Relaxed point defects in MgCuAs (Pnma)

Each is one defect in a periodic cell, named by the atoms that it adds and removes. Nearby atoms may have rearranged, and its site needn't be the most stable one. Unless it was free, the lattice is the bulk crystal's, which may come from another functional.

One As vacancy (As31Cu32Mg32, charge -3), relaxed in r2SCAN:
95
Lattice="0 7.913 -7.3456 0 -7.913 -7.3456 -13.4439 0 0" pbc="T T T"
Cu -4.262 -1.009 -13.244
Mg -8.894 0.976 -13.24
As -0.068 -1.03 -12.906
As -6.74 -0.975 -12.843
Cu -10.967 -0.825 -12.526
Mg -1.926 0.987 -12.306
Cu -12.547 0.991 -11.666
Cu -12.474 -2.906 -11.541
Mg -5.335 -2.926 -11.452
Mg -5.359 0.988 -11.425
As -10.008 -2.785 -11.18
As -3.427 -0.976 -10.879
As -3.431 2.949 -10.882
Mg -8.362 -0.561 -10.708
Mg -8.373 2.526 -10.708
Cu -0.874 -0.963 -10.514
Cu -0.877 2.943 -10.515
Mg -11.557 -4.89 -9.766
Mg -11.309 -0.61 -9.846
Mg -11.31 2.6 -9.837
Cu -2.443 -2.939 -9.564
Cu -2.474 0.99 -9.564
Cu -2.44 4.913 -9.569
As -6.722 -2.955 -9.183
As -13.402 -2.937 -9.193
As 0.001 0.993 -9.166
As -13.398 4.917 -9.197
As -6.722 4.926 -9.182
As -6.676 0.989 -9.081
Cu -9.19 4.893 -8.851
Cu -9.189 -2.931 -8.835
Cu -9.351 0.993 -8.789
Mg -4.855 -4.928 -8.58
Mg -4.803 -0.981 -8.597
Mg -4.802 2.955 -8.598
Cu -7.631 -0.992 -7.88
Cu -7.631 2.969 -7.877
Cu -7.615 -4.968 -7.835
Mg -1.47 -4.916 -7.784
Mg -1.396 -0.987 -7.768
Mg -1.392 2.968 -7.767
Cu -7.616 6.942 -7.835
Mg -1.468 6.894 -7.785
As -10.126 -4.933 -7.564
As -10.128 6.899 -7.57
As -10.124 -1.014 -7.434
As -10.124 2.996 -7.418
As -3.327 -6.926 -7.2
As -3.296 -2.917 -7.208
As -3.266 0.986 -7.158
As -3.289 4.885 -7.213
Mg -11.98 -6.929 -6.92
Mg -11.973 -2.974 -6.941
Mg -11.968 0.992 -6.913
Mg -11.978 4.946 -6.938
Cu -5.869 -6.922 -6.816
Cu -5.8 -2.969 -6.839
Cu -5.748 0.989 -6.751
Cu -5.796 4.944 -6.84
Mg -8.606 -3.003 -6.094
Mg -8.601 0.991 -6.094
Mg -8.612 4.985 -6.087
Cu -4.279 -4.932 -5.895
Cu -4.234 -0.98 -5.86
Cu -4.232 2.954 -5.86
As -0.069 -4.91 -5.563
As -6.75 -4.958 -5.495
As -13.44 -1.002 -5.493
As -6.732 -1.001 -5.491
As -13.438 2.974 -5.488
As -6.729 2.983 -5.489
Cu -10.972 -5.114 -5.181
Cu -10.949 -1.031 -5.09
Cu -10.945 3.021 -5.078
Mg -1.916 -2.975 -4.945
Mg -1.887 0.986 -4.911
Mg -1.916 4.945 -4.944
Cu -12.478 -3.028 -4.202
Cu -12.512 0.986 -4.178
Mg -5.336 -3.006 -4.105
Mg -5.269 0.989 -4.073
As -10.011 -3.148 -3.858
As -10.011 0.988 -3.831
As -3.431 -1.008 -3.499
As -3.432 2.983 -3.499
Mg -8.147 -1.039 -3.22
Mg -8.145 3.01 -3.219
Cu -0.917 -1.004 -3.131
Cu -0.921 2.979 -3.126
Mg -11.553 -1.048 -2.427
Cu -2.472 0.988 -2.209
As -6.711 0.985 -1.86
As -13.421 0.988 -1.824
Cu -9.2 0.981 -1.446
Mg -4.854 -1.013 -1.233

One As vacancy (As31Cu32Mg32, charge +1), relaxed in r2SCAN:
95
Lattice="0 7.913 -7.3456 0 -7.913 -7.3456 -13.4439 0 0" pbc="T T T"
Mg -8.636 0.985 -13.417
Cu -4.242 -1.002 -13.243
As -6.729 -0.973 -12.803
As -0.003 -0.993 -12.837
Cu -10.957 -0.986 -12.465
Mg -1.901 0.986 -12.279
Cu -12.555 -2.997 -11.531
Cu -12.524 0.983 -11.504
Mg -5.211 0.987 -11.533
Mg -5.281 -2.966 -11.429
As -10.041 -2.99 -11.183
As -9.977 0.986 -11.133
As -3.452 -0.971 -10.847
As -3.452 2.945 -10.846
Mg -8.205 -1.016 -10.57
Mg -8.2 2.983 -10.571
Cu -0.913 -0.984 -10.488
Cu -0.916 2.963 -10.488
Mg -11.535 -4.954 -9.754
Mg -11.543 -1.004 -9.75
Mg -11.542 2.982 -9.752
Cu -2.48 -2.958 -9.554
Cu -2.48 4.94 -9.554
Cu -2.45 0.988 -9.546
As -13.434 -2.965 -9.168
As -6.734 -2.929 -9.156
As -13.43 0.991 -9.158
As -13.434 4.947 -9.169
As -6.735 4.898 -9.175
Cu -9.214 -3.002 -8.798
Cu -9.039 0.987 -8.812
Cu -9.217 4.972 -8.804
Mg -4.787 -4.948 -8.603
Mg -4.857 -0.993 -8.585
Mg -4.859 2.964 -8.589
Cu -7.609 -4.961 -7.859
Cu -7.566 -0.886 -7.902
Cu -7.565 2.866 -7.901
Cu -7.615 6.921 -7.872
Mg -1.424 -4.945 -7.764
Mg -1.464 -0.989 -7.772
Mg -1.465 2.97 -7.772
Mg -1.426 6.925 -7.764
As -10.128 -4.952 -7.488
As -10.08 -0.981 -7.536
As -10.079 2.956 -7.536
As -10.13 6.924 -7.489
As -3.316 -6.927 -7.186
As -3.309 -2.981 -7.184
As -3.445 0.987 -7.234
As -3.314 4.952 -7.186
Cu -5.983 0.99 -6.986
Mg -12.01 -6.929 -6.918
Cu -5.836 -6.929 -6.869
Mg -12.005 -2.972 -6.915
Mg -11.985 0.984 -6.931
Mg -12.006 4.939 -6.915
Cu -5.816 -2.999 -6.824
Cu -5.824 4.971 -6.835
Mg -8.617 -2.96 -6.091
Mg -8.621 0.989 -6.115
Mg -8.624 4.931 -6.09
Cu -4.237 -4.937 -5.896
Cu -4.222 -0.998 -5.879
Cu -4.227 2.976 -5.879
As -6.724 -4.968 -5.453
As -0.002 -4.953 -5.49
As -6.71 -0.992 -5.535
As -0.027 -0.978 -5.539
As -0.027 2.947 -5.54
As -6.713 2.972 -5.528
Cu -10.97 -0.988 -5.169
Cu -10.969 2.955 -5.171
Cu -10.957 -4.957 -5.119
Mg -1.95 0.987 -4.954
Mg -1.903 -2.966 -4.933
Mg -1.907 4.937 -4.933
Cu -12.555 -2.945 -4.187
Cu -12.56 0.986 -4.201
Mg -5.274 -2.971 -4.086
Mg -5.288 0.988 -4.136
As -10.041 -2.951 -3.84
As -10.038 0.986 -3.846
As -3.414 -0.992 -3.52
As -3.416 2.968 -3.52
Mg -8.192 -0.991 -3.29
Mg -8.192 2.964 -3.282
Cu -0.893 -0.986 -3.164
Cu -0.893 2.968 -3.165
Mg -11.535 -0.982 -2.41
Cu -2.474 0.99 -2.21
As -6.736 0.985 -1.851
As -13.436 0.992 -1.826
Cu -9.215 0.986 -1.464
Mg -4.788 -0.994 -1.26

One As vacancy (As31Cu32Mg32, charge -1), relaxed in r2SCAN:
95
Lattice="0 7.913 -7.3456 0 -7.913 -7.3456 -13.4439 0 0" pbc="T T T"
Mg -8.604 0.982 -13.423
Cu -4.225 -0.979 -13.216
As -6.715 -1.009 -12.925
As -13.416 -0.982 -12.841
Cu -10.907 -0.962 -12.46
Mg -1.934 0.981 -12.275
Cu -12.544 -3 -11.53
Cu -12.509 0.983 -11.497
Mg -5.291 -2.935 -11.447
Mg -5.367 0.98 -11.4
As -10.022 -2.957 -11.181
As -9.939 0.986 -11.096
As -3.402 -1.003 -10.851
As -3.407 2.968 -10.85
Cu -0.883 -0.999 -10.492
Mg -7.856 -0.698 -10.506
Mg -7.874 2.681 -10.511
Cu -0.886 2.969 -10.491
Mg -11.532 -4.939 -9.754
Mg -11.493 -1.012 -9.751
Mg -11.495 2.99 -9.751
Cu -2.444 -2.985 -9.569
Cu -2.458 0.985 -9.564
Cu -2.45 4.951 -9.572
As -13.412 -2.979 -9.162
As -6.744 -2.868 -9.179
As -13.427 0.989 -9.155
As -6.746 4.837 -9.204
As -13.416 4.956 -9.165
Cu -9.198 -2.958 -8.821
Cu -9.199 4.935 -8.826
Mg -5.043 -0.754 -8.744
Cu -9.129 0.989 -8.7
Mg -5.029 2.743 -8.73
Mg -4.803 -4.927 -8.59
Cu -7.623 -4.943 -7.911
Cu -7.621 6.901 -7.926
Mg -1.427 -4.951 -7.757
Mg -1.508 -0.996 -7.795
Cu -7.648 -0.878 -7.787
Cu -7.638 2.86 -7.796
Mg -1.509 2.972 -7.795
Mg -1.429 6.926 -7.758
As -10.122 -4.947 -7.5
As -10.139 -1.009 -7.481
As -10.138 2.992 -7.48
As -10.122 6.922 -7.504
As -3.502 0.986 -7.255
As -3.3 -6.927 -7.207
As -3.297 -2.985 -7.205
As -3.307 4.955 -7.209
Mg -11.99 -6.929 -6.924
Mg -12.008 -2.98 -6.903
Cu -5.784 -2.949 -6.874
Mg -12.002 0.988 -6.918
Cu -6.086 0.992 -6.896
Mg -12.013 4.949 -6.905
Cu -5.802 4.919 -6.885
Cu -5.811 -6.929 -6.847
Mg -8.598 -2.985 -6.083
Mg -8.639 0.996 -6.077
Mg -8.608 4.96 -6.081
Cu -4.22 -4.961 -5.87
Cu -4.214 -1.012 -5.926
Cu -4.216 2.992 -5.92
As -6.709 -4.933 -5.57
As -13.419 -4.965 -5.493
As -6.702 -1.021 -5.468
As -0.074 -0.973 -5.544
As -0.075 2.943 -5.545
As -6.707 3.002 -5.462
Cu -10.914 -4.983 -5.112
Cu -11.008 -1.01 -5.135
Cu -11.007 2.986 -5.132
Mg -1.989 0.985 -4.963
Mg -1.919 -2.984 -4.941
Mg -1.923 4.951 -4.943
Cu -12.546 -2.943 -4.188
Cu -12.566 0.989 -4.209
Mg -5.281 -3 -4.108
Mg -5.304 0.989 -4.13
As -10.025 -2.98 -3.842
As -10.045 0.988 -3.838
As -3.442 -0.994 -3.528
As -3.441 2.967 -3.526
Mg -8.199 -1.025 -3.284
Mg -8.196 3.002 -3.274
Cu -0.912 -0.99 -3.163
Cu -0.909 2.963 -3.164
Mg -11.535 -0.996 -2.412
Cu -2.466 0.984 -2.223
As -6.73 0.986 -1.861
As -13.427 0.989 -1.83
Cu -9.202 0.988 -1.471
Mg -4.806 -1.016 -1.247

One As vacancy (As31Cu32Mg32, charge -2, atomic moments summing to 0.4 μB), relaxed in r2SCAN:
95
Lattice="0 7.913 -7.3456 0 -7.913 -7.3456 -13.4439 0 0" pbc="T T T"
Mg -8.9 0.981 -13.269
Cu -4.276 -0.996 -13.233
As -0.053 -1.022 -12.906
As -6.764 -0.963 -12.819
Cu -10.959 -0.832 -12.542
Mg -1.911 0.985 -12.302
Cu -12.511 0.989 -11.68
Cu -12.489 -2.907 -11.538
Mg -5.328 -2.935 -11.443
Mg -5.321 0.988 -11.41
As -10.022 -2.801 -11.188
As -3.419 -0.982 -10.87
As -3.42 2.958 -10.873
Mg -8.315 -0.66 -10.635
Mg -8.318 2.635 -10.633
Cu -0.867 -0.968 -10.515
Cu -0.87 2.948 -10.515
Mg -11.308 -0.652 -9.854
Mg -11.57 -4.899 -9.773
Mg -11.305 2.641 -9.847
Cu -2.46 -2.952 -9.553
Cu -2.456 0.99 -9.567
Cu -2.456 4.929 -9.556
As -6.721 -2.958 -9.181
As -13.418 -2.938 -9.19
As -13.401 0.992 -9.2
As -13.413 4.918 -9.194
As -6.723 4.927 -9.18
As -6.66 0.987 -9.085
Cu -9.191 4.893 -8.856
Cu -9.188 -2.927 -8.846
Cu -9.307 0.993 -8.818
Mg -4.849 -4.942 -8.59
Mg -4.798 -0.989 -8.594
Mg -4.798 2.962 -8.595
Cu -7.627 -0.994 -7.867
Cu -7.633 2.966 -7.864
Cu -7.607 -4.971 -7.832
Mg -1.465 -4.925 -7.78
Mg -1.394 -0.992 -7.772
Mg -1.391 2.974 -7.771
Cu -7.608 6.943 -7.83
Mg -1.464 6.903 -7.78
As -10.12 -4.923 -7.573
As -10.121 6.893 -7.576
As -10.123 -1.006 -7.45
As -10.127 2.988 -7.434
As -3.335 -6.926 -7.19
As -3.317 -2.947 -7.192
As -3.249 0.987 -7.172
As -3.314 4.917 -7.196
Mg -11.972 -6.929 -6.937
Mg -11.981 -2.968 -6.943
Mg -11.974 0.991 -6.92
Mg -11.986 4.942 -6.941
Cu -5.878 -6.924 -6.81
Cu -5.825 -2.976 -6.834
Cu -5.748 0.985 -6.76
Cu -5.824 4.95 -6.834
Mg -8.617 -2.996 -6.101
Mg -8.608 0.989 -6.098
Mg -8.623 4.976 -6.092
Cu -4.287 -4.943 -5.886
Cu -4.236 -0.987 -5.867
Cu -4.238 2.962 -5.869
As -0.052 -4.921 -5.562
As -6.772 -4.972 -5.472
As -6.729 -0.997 -5.489
As -0.001 -1.005 -5.495
As -6.729 2.975 -5.488
As 0 2.977 -5.49
Cu -10.963 -5.104 -5.2
Cu -10.959 -1.026 -5.104
Cu -10.957 3.016 -5.089
Mg -1.914 -2.978 -4.938
Mg -1.887 0.985 -4.914
Mg -1.915 4.949 -4.938
Cu -12.491 -3.032 -4.198
Cu -12.52 0.985 -4.191
Mg -5.328 -2.998 -4.096
Mg -5.273 0.989 -4.07
As -10.023 -3.129 -3.862
As -10.018 0.989 -3.835
As -3.435 -1 -3.506
As -3.437 2.975 -3.507
Mg -8.149 -1.031 -3.221
Mg -8.149 3.001 -3.221
Cu -0.931 -1.004 -3.129
Cu -0.937 2.98 -3.126
Mg -11.564 -1.039 -2.434
Cu -2.478 0.988 -2.205
As -6.716 0.984 -1.855
As -13.429 0.989 -1.832
Cu -9.202 0.982 -1.451
Mg -4.849 -1.001 -1.243

One Mg vacancy (As32Cu32Mg31, charge -2), relaxed in r2SCAN:
95
Lattice="0 7.913 -7.3456 0 -7.913 -7.3456 -13.4439 0 0" pbc="T T T"
Mg -8.73 0.989 -13.472
Cu -4.24 -0.976 -13.234
As -13.438 -1.013 -12.819
As -6.729 -0.975 -12.843
Cu -10.97 -0.975 -12.535
Mg -1.838 0.988 -12.292
Cu -12.497 0.983 -11.653
Cu -12.556 -3.01 -11.509
Mg -5.268 -2.951 -11.453
Mg -5.277 0.993 -11.443
As -10.032 -2.972 -11.166
As -10.02 0.987 -11.17
As -3.418 -0.98 -10.861
As -3.415 2.961 -10.861
Mg -8.187 -0.992 -10.604
Mg -8.188 2.964 -10.605
Cu -0.914 -1.02 -10.489
Cu -0.908 2.999 -10.491
Mg -11.552 -0.985 -9.8
Mg -11.551 2.964 -9.799
Mg -11.551 -5.009 -9.7
Cu -2.469 -2.987 -9.551
Cu -2.456 0.991 -9.558
Cu -2.467 4.969 -9.55
As -6.683 -2.953 -9.209
As -13.42 0.991 -9.195
As -6.716 0.986 -9.187
As -6.684 4.924 -9.209
As -13.433 -2.991 -9.149
As -13.434 4.974 -9.147
Cu -9.182 -2.989 -8.786
Cu -9.208 0.986 -8.809
Cu -9.186 4.96 -8.788
Mg -4.8 -4.95 -8.615
Mg -4.821 -0.996 -8.612
Mg -4.82 2.973 -8.613
Cu -7.598 -4.927 -7.859
Cu -7.647 -0.998 -7.868
Cu -7.647 2.972 -7.869
Cu -7.599 6.9 -7.862
Mg -1.434 -0.99 -7.782
Mg -1.432 2.974 -7.782
Mg -1.342 -4.993 -7.746
Mg -1.34 6.978 -7.745
As -10.095 -4.938 -7.52
As -10.158 -0.991 -7.516
As -10.158 2.967 -7.517
As -10.096 6.914 -7.52
As -3.304 -6.923 -7.191
As -3.302 -2.978 -7.185
As -3.314 0.989 -7.186
As -3.302 4.958 -7.185
Mg -11.998 -3.02 -6.909
Mg -12.021 0.985 -6.933
Mg -11.999 4.991 -6.909
Cu -5.842 -6.921 -6.841
Cu -5.827 -2.977 -6.833
Cu -5.833 0.993 -6.833
Cu -5.828 4.961 -6.833
Mg -8.657 -2.993 -6.095
Mg -8.65 0.991 -6.1
Mg -8.658 4.974 -6.095
Cu -4.24 -4.953 -5.887
Cu -4.268 -0.997 -5.901
Cu -4.267 2.983 -5.902
As -6.728 -4.951 -5.497
As -13.436 -4.932 -5.475
As -6.754 -0.989 -5.507
As -0.018 -0.992 -5.548
As -6.754 2.976 -5.508
As -0.017 2.962 -5.549
Cu -10.969 -4.969 -5.189
Cu -10.982 -0.994 -5.129
Cu -10.98 2.967 -5.13
Mg -1.871 -2.994 -4.942
Mg -1.896 0.988 -4.932
Mg -1.871 4.965 -4.941
Cu -12.558 -2.933 -4.164
Cu -12.579 0.988 -4.191
Mg -5.269 -2.977 -4.107
Mg -5.282 0.993 -4.102
As -10.034 -2.966 -3.822
As -10.037 0.987 -3.839
As -3.432 -0.997 -3.541
As -3.43 2.977 -3.542
Mg -8.182 -1.005 -3.233
Cu -0.908 -0.961 -3.177
Cu -0.902 2.937 -3.174
Mg -8.181 2.976 -3.233
Mg -11.554 -0.926 -2.352
Cu -2.455 0.99 -2.228
As -6.713 0.985 -1.858
As -13.428 0.99 -1.806
Cu -9.217 0.987 -1.464
Mg -4.8 -0.987 -1.269

One interstitial As atom (As33Cu32Mg32, charge +1), loosely relaxed in r2SCAN:
97
Lattice="0 7.913 -7.3456 0 -7.913 -7.3456 -13.4439 0 0" pbc="T T T"
As -0.291 0.924 -13.545
Mg -8.578 0.993 -13.419
Cu -4.252 -0.977 -13.235
As -6.736 -0.991 -12.831
As -13.39 -1.372 -12.67
Cu -10.92 -1.094 -12.437
Mg -2.393 1.004 -12.188
Cu -12.481 0.995 -11.507
Cu -12.412 -3.24 -11.406
Mg -5.297 -2.966 -11.439
Mg -5.409 0.996 -11.446
As -9.968 -3.031 -11.155
As -10.046 0.979 -11.217
As -3.458 -0.997 -10.832
As -3.464 2.986 -10.826
Mg -8.182 -0.999 -10.593
Mg -8.189 2.974 -10.591
Cu -0.96 -1.034 -10.413
Cu -0.955 3.037 -10.419
Mg -11.47 -5.023 -9.766
Mg -11.571 -1.041 -9.767
Mg -11.566 3.017 -9.767
Cu -2.472 -2.991 -9.516
Cu -2.486 0.997 -9.472
Cu -2.478 4.976 -9.523
As -6.685 -2.965 -9.176
As -6.755 0.989 -9.186
As -0.012 0.997 -9.205
As -6.691 4.945 -9.18
As -13.428 -3.019 -9.137
As -13.431 5.002 -9.131
Cu -9.134 -2.953 -8.812
Cu -9.249 0.992 -8.845
Cu -9.143 4.938 -8.815
Mg -4.852 -4.944 -8.622
Mg -4.842 -0.975 -8.579
Mg -4.847 2.957 -8.577
Cu -7.573 -4.943 -7.852
Cu -7.617 -0.979 -7.868
Cu -7.62 2.961 -7.872
Cu -7.584 6.927 -7.854
Mg -1.449 -4.918 -7.725
Mg -1.473 -1.004 -7.749
Mg -1.463 2.988 -7.742
Mg -1.474 6.888 -7.747
As -10.062 -4.873 -7.496
As -10.119 -0.987 -7.541
As -10.119 2.967 -7.541
As -10.074 6.861 -7.491
Mg -11.534 -6.914 -7.274
As -3.505 -6.914 -7.281
As -3.313 -2.976 -7.171
As -3.319 4.952 -7.176
As -3.321 0.991 -7.15
Mg -11.989 0.987 -6.988
Cu -5.939 -6.912 -6.892
Mg -11.958 -2.933 -6.938
Mg -11.954 4.889 -6.939
Cu -5.802 -2.967 -6.816
Cu -5.841 0.994 -6.842
Cu -5.805 4.961 -6.822
Mg -8.59 -2.922 -6.064
Mg -8.63 0.992 -6.111
Mg -8.588 4.915 -6.068
Cu -4.262 -4.947 -5.883
Cu -4.232 -0.992 -5.876
Cu -4.242 2.977 -5.878
As -0.003 -1.022 -5.559
As -6.743 -4.926 -5.481
As -6.713 -0.977 -5.516
As -6.716 2.969 -5.521
As -0.001 2.972 -5.537
As -13.385 -4.639 -5.328
Cu -10.94 -0.936 -5.189
Cu -10.924 2.888 -5.188
Cu -10.908 -4.873 -5.101
Mg -1.991 -2.911 -4.885
Mg -1.888 0.987 -4.912
Mg -2.007 4.877 -4.884
Cu -12.542 0.967 -4.317
Mg -5.296 -2.954 -4.091
Cu -12.46 -2.732 -4.07
Mg -5.279 0.994 -4.11
As -9.989 -2.919 -3.815
As -10.022 0.977 -3.845
As -3.418 -0.981 -3.509
As -3.426 2.965 -3.513
Mg -8.135 -0.99 -3.267
Mg -8.127 2.959 -3.266
Cu -0.882 -0.961 -3.181
Cu -0.899 2.952 -3.159
Mg -11.48 -0.938 -2.416
Cu -2.477 0.996 -2.212
As -13.403 0.991 -1.973
As -6.776 0.988 -1.903
Cu -9.2 0.988 -1.477
Mg -4.858 -0.98 -1.278

One interstitial As atom (As33Cu32Mg32, charge -1), loosely relaxed in r2SCAN:
97
Lattice="0 7.913 -7.3456 0 -7.913 -7.3456 -13.4439 0 0" pbc="T T T"
Mg -8.674 0.993 -13.409
Cu -4.228 -1.012 -13.27
As -6.683 -1.04 -12.922
As -0.165 -1.046 -12.894
Cu -11.072 -1.276 -12.731
Mg -2.176 0.988 -12.311
As -10.941 0.971 -11.88
Cu -12.585 -2.969 -11.576
Mg -5.247 -2.985 -11.408
Cu -13.26 0.988 -11.421
Mg -5.47 0.992 -11.381
As -10.032 -2.928 -11.212
As -3.491 -0.974 -10.879
As -3.488 2.956 -10.878
As -8.894 0.993 -10.722
Mg -7.969 -1.298 -10.624
Mg -7.968 3.274 -10.629
Cu -1.013 -0.99 -10.468
Cu -1.007 2.974 -10.468
Mg -11.487 -0.867 -9.883
Mg -11.471 2.833 -9.883
Mg -11.567 -4.904 -9.828
Cu -2.479 -2.936 -9.565
Cu -2.478 4.921 -9.565
Cu -2.534 0.995 -9.519
As -13.432 -2.916 -9.209
As -13.431 4.903 -9.21
As -6.677 -2.998 -9.141
As -6.682 4.968 -9.144
As -0.022 0.996 -9.024
As -6.545 0.986 -8.926
Cu -9.202 -2.964 -8.822
Cu -9.211 4.942 -8.834
Mg -4.846 -4.946 -8.59
Mg -4.769 -0.959 -8.554
Mg -4.771 2.932 -8.555
Cu -9.061 0.991 -8.403
Cu -7.666 -4.991 -7.866
Cu -7.672 6.968 -7.871
Mg -1.483 -4.915 -7.796
Mg -1.481 6.896 -7.794
Cu -7.525 -1.037 -7.741
Mg -1.419 -0.975 -7.726
Cu -7.522 3.013 -7.74
Mg -1.423 2.961 -7.726
As -10.153 -4.882 -7.637
As -10.159 6.857 -7.64
As -10.099 -1.011 -7.522
As -10.094 2.991 -7.516
As -3.358 -6.926 -7.26
As -3.309 -2.919 -7.211
As -3.311 4.897 -7.211
As -3.241 0.987 -7.107
Mg -12.031 -2.859 -6.995
Mg -12.034 4.823 -6.998
Mg -12.059 -6.936 -6.923
Mg -11.878 0.986 -6.917
Cu -5.856 -6.924 -6.839
Cu -5.778 -2.892 -6.792
Cu -5.782 4.87 -6.792
Cu -5.686 0.989 -6.613
Mg -8.651 -2.983 -6.122
Mg -8.654 4.962 -6.122
Cu -4.217 -4.921 -5.923
Mg -8.482 0.991 -5.937
Cu -4.197 -0.981 -5.82
Cu -4.195 2.959 -5.821
As -6.673 -4.888 -5.574
As -0.168 -4.902 -5.554
As -13.429 -0.988 -5.498
As -13.432 2.955 -5.499
Cu -11.085 -4.695 -5.388
As -6.702 -1.01 -5.387
As -6.699 2.99 -5.385
Cu -10.921 -1.014 -5.162
Cu -10.925 2.984 -5.159
Mg -1.927 -2.963 -4.963
Mg -1.931 4.939 -4.963
Mg -1.825 0.987 -4.905
Cu -12.584 -2.978 -4.231
Cu -12.472 0.985 -4.233
Mg -5.245 -2.947 -4.061
Mg -5.229 0.991 -4.007
As -10.041 -3.024 -3.875
As -10.015 0.984 -3.818
As -3.388 -0.994 -3.48
As -3.389 2.974 -3.48
Mg -8.222 -1.011 -3.214
Mg -8.218 2.98 -3.211
Cu -0.891 -1.02 -3.138
Cu -0.893 3.008 -3.14
Mg -11.567 -1.036 -2.487
Cu -2.427 0.992 -2.223
As -13.41 0.993 -1.86
As -6.753 0.987 -1.849
Cu -9.275 0.986 -1.413
Mg -4.848 -0.994 -1.247

One interstitial As atom (As33Cu32Mg32, charge -3), loosely relaxed in r2SCAN:
97
Lattice="0 7.913 -7.3456 0 -7.913 -7.3456 -13.4439 0 0" pbc="T T T"
Cu -4.256 -0.971 -13.271
Mg -8.498 1.154 -13.304
As -6.784 -0.957 -12.881
As -0.104 -1.015 -12.81
Cu -11.109 -1.136 -12.376
Mg -1.941 0.987 -12.284
Mg -5.294 -2.926 -11.476
Mg -5.311 0.996 -11.473
Cu -12.505 -3.154 -11.368
Cu -12.592 1.036 -11.408
As -10.092 1.007 -11.167
As -10.029 -2.997 -11.112
As -3.454 -0.966 -10.899
As -3.46 2.927 -10.918
Mg -8.244 -0.959 -10.63
Mg -8.188 2.944 -10.618
Cu -0.951 -0.959 -10.442
Cu -1.011 2.905 -10.438
Mg -11.542 -0.993 -9.722
Mg -11.505 3.02 -9.711
Mg -11.339 -5.084 -9.631
Cu -2.494 -2.91 -9.556
Cu -2.527 4.911 -9.603
Cu -2.507 0.972 -9.54
As -6.679 -2.916 -9.229
As -6.737 0.986 -9.239
As -6.563 4.907 -9.216
As -0.07 4.91 -9.212
As -0.015 -2.948 -9.134
As -0.01 0.998 -9.106
Cu -8.951 4.914 -8.927
Cu -9.186 -2.844 -8.824
Cu -9.3 1.011 -8.83
Mg -4.804 -4.878 -8.657
Mg -4.839 -0.971 -8.652
Mg -4.82 2.936 -8.651
Cu -7.692 -4.808 -7.889
Cu -7.623 -0.944 -7.916
Cu -7.622 2.917 -7.904
Cu -7.506 6.869 -7.898
Mg -1.47 -4.891 -7.755
Mg -1.431 6.904 -7.801
Mg -1.437 -0.982 -7.748
Mg -1.484 2.947 -7.743
As -10.32 -7.404 -7.491
As -10.133 -0.925 -7.493
As -10.148 2.908 -7.466
As -10.175 -4.572 -7.377
As -10.328 6.01 -7.373
As -3.25 -6.931 -7.239
As -3.322 -2.95 -7.193
As -3.337 0.982 -7.181
As -3.292 4.956 -7.218
Mg -12.054 -2.873 -6.858
Cu -5.842 -2.948 -6.871
Mg -11.961 0.992 -6.876
Cu -5.855 1 -6.881
Cu -5.706 -6.918 -6.832
Mg -12.594 -6.846 -6.786
Mg -12.394 4.772 -6.83
Cu -5.766 4.983 -6.841
Mg -8.653 1.012 -6.172
Mg -8.664 -2.859 -6.086
Cu -4.21 -4.963 -5.952
Mg -8.579 4.835 -6
Cu -4.292 -0.995 -5.936
Cu -4.244 2.996 -5.944
As -6.702 -4.901 -5.527
As -6.739 -0.961 -5.535
As -0.011 -0.962 -5.53
As -0.081 2.894 -5.469
As -6.71 2.981 -5.53
As -0.098 -4.874 -5.448
Cu -11.051 -4.813 -5.052
Cu -10.887 -0.959 -5.106
Cu -10.991 2.91 -5.083
Mg -1.877 -2.937 -4.935
Mg -1.875 0.967 -4.927
Mg -1.917 4.951 -4.938
Mg -5.249 -2.971 -4.144
Cu -12.367 0.887 -4.073
Mg -5.232 1.01 -4.142
Cu -12.408 -2.752 -4.04
As -9.911 1.018 -3.917
As -9.964 -2.938 -3.812
As -3.39 -1.001 -3.597
As -3.433 3.027 -3.584
Mg -8.027 -1.032 -3.242
Cu -0.852 -0.998 -3.153
Mg -8.096 3.056 -3.248
Cu -0.977 3.041 -3.106
Mg -11.199 -0.893 -2.285
Cu -2.511 1.019 -2.277
As -6.467 1.029 -1.85
As -0.064 1.026 -1.895
Cu -8.777 0.992 -1.778
Mg -4.757 -0.994 -1.32
